Relaxed structures: Hg0.625Zn0.375Te/Hg0.5625Mg0.4375Te on CdTe(001)

Each layer is strained to the substrate's lattice, and an alloy is one quasirandom cell.

A superlattice of the two layers (Hg30Mg11Te48Zn7), relaxed in r2SCAN:
96
Lattice="9.232 0 0 0 9.232 0 0 0 37.8096" pbc="T T T"
Hg 0 0.001 0.717
Hg 4.616 0 0.704
Hg 0.001 4.625 0.704
Zn 4.61 4.632 0.682
Te 2.427 4.617 2.202
Te 6.8 4.62 2.179
Te 2.309 9.23 2.342
Te 6.923 9.227 2.329
Hg 2.363 2.355 3.903
Hg 6.871 2.36 3.872
Hg 2.363 6.874 3.906
Hg 6.872 6.869 3.883
Te 9.212 2.425 5.454
Te 9.214 6.802 5.46
Te 4.637 2.305 5.595
Te 4.635 6.92 5.6
Zn 9.166 4.612 6.94
Hg 9.145 9.231 6.944
Zn 4.653 4.611 6.963
Zn 4.651 9.229 6.972
Te 2.293 4.612 8.227
Te 6.916 4.613 8.425
Te 2.403 9.229 8.351
Te 6.79 9.23 8.55
Zn 6.889 2.345 9.893
Hg 2.362 2.351 9.898
Hg 2.363 6.875 9.899
Zn 6.888 6.882 9.894
Te 9.128 2.301 11.312
Te 9.128 6.925 11.313
Te 4.733 2.426 11.452
Te 4.733 6.799 11.455
Hg 9.194 4.613 12.934
Hg 4.653 9.23 12.941
Hg 9.185 9.23 12.942
Zn 4.655 4.611 12.966
Te 2.407 4.611 14.398
Te 2.303 -0.001 14.504
Te 6.82 4.61 14.501
Te 6.921 0.002 14.613
Hg 2.335 2.341 16.097
Hg 2.334 6.885 16.088
Hg 6.896 2.344 16.181
Hg 6.893 6.884 16.166
Te 0.021 2.322 17.733
Te 0.017 6.916 17.719
Te 4.59 2.332 17.807
Te 4.591 6.883 17.797
Hg 0.012 0 19.349
Hg 0.001 4.624 19.368
Mg 4.614 4.609 19.401
Hg 4.607 9.22 19.39
Te 6.894 4.614 20.985
Te 2.335 4.67 20.977
Te 2.296 9.219 21.02
Te 6.939 9.222 21.008
Mg 6.938 2.307 22.533
Hg 2.316 2.341 22.588
Mg 2.303 6.928 22.595
Mg 6.932 6.913 22.552
Te 4.628 6.873 24.116
Te 9.223 6.871 24.125
Te 4.677 2.343 24.159
Te 9.191 2.347 24.162
Hg 4.638 9.215 25.723
Hg 9.223 9.219 25.723
Mg 4.634 4.62 25.758
Mg 9.222 4.62 25.765
Te 2.312 4.61 27.285
Te 6.927 4.664 27.327
Te 2.314 9.229 27.333
Te 6.93 9.206 27.381
Hg 2.312 2.312 28.946
Hg 6.921 2.326 28.947
Hg 2.314 6.91 28.945
Mg 6.92 6.916 28.952
Te 4.652 6.887 30.548
Te 9.205 6.94 30.538
Te 0.001 2.308 30.576
Te 4.616 2.331 30.584
Mg 4.618 4.623 32.156
Hg 9.214 4.635 32.175
Hg 4.627 9.216 32.161
Hg 9.228 9.229 32.203
Te 2.341 4.671 33.74
Te 6.871 4.624 33.785
Te 2.33 9.206 33.809
Te 6.908 9.229 33.852
Hg 2.355 2.346 35.357
Mg 6.9 2.335 35.35
Mg 2.335 6.91 35.384
Mg 6.895 6.903 35.376
Te 9.214 2.307 36.894
Te 0.001 6.935 36.871
Te 4.653 2.422 37.008
Te 4.613 6.82 36.977
